Relaxed crystal structures

CrMo2BO6 (Pnma), relaxed in r2SCAN+U:
{"group": "Pnma", "cell": {"a": 10.124, "b": 9.005, "c": 4.545}, "sites": [["Cr", "4c", 0.0911, 0.25, 0.0228], ["Mo", "8d", 0.131, 0.5699, 0.4995], ["B", "4c", 0.2695, 0.25, 0.5745], ["O", "4c", 0.2678, 0.25, 0.257], ["O", "4c", 0.4112, 0.25, 0.6993], ["O", "8d", 0.0353, 0.0858, 0.2493], ["O", "8d", 0.203, 0.121, 0.7219]]}
